Relaxed structures: Im-3m K(110) on Fm-3m TiC(100)

5 cells of K(110) on 10 of TiC(100), with [1-1-3] along [010]; the film is strained by −1.4% and −4.6% in the plane and +0.8% along its normal. The learned potential PET-MAD placed the film on the substrate, for up to three pairs of terminations. DFT then relaxed up to 6 Å on each side of the interface, with the rest of the substrate held and the rest of the film rigid, and the same atoms of each slab alone.

The strained slab of Im-3m K(110) alone (K20), relaxed in r2SCAN+rVV10:
20
Lattice="-6.1178 6.1178 0 -9.1767 -6.1178 0 0 0 25.6" pbc="T T F"
K -7.357 3.34 7.144
K -7.991 -5.206 7.18
K -5.52 -1.572 7.159
K -9.82 -0.33 7.169
K -3.084 2.107 7.161
K -12.825 -1.415 10.937
K -1.819 -0.197 10.926
K -6.091 1.033 10.925
K -10.383 2.26 10.947
K -8.55 -2.634 10.951
K -7.633 -5.078 14.682
K -5.186 -1.407 14.682
K -9.468 -0.184 14.682
K -2.739 2.264 14.682
K -7.021 3.487 14.682
K -8.549 -2.632 18.456
K -12.832 -1.408 18.456
K -1.82 -0.185 18.456
K -6.102 1.039 18.456
K -10.385 2.262 18.456
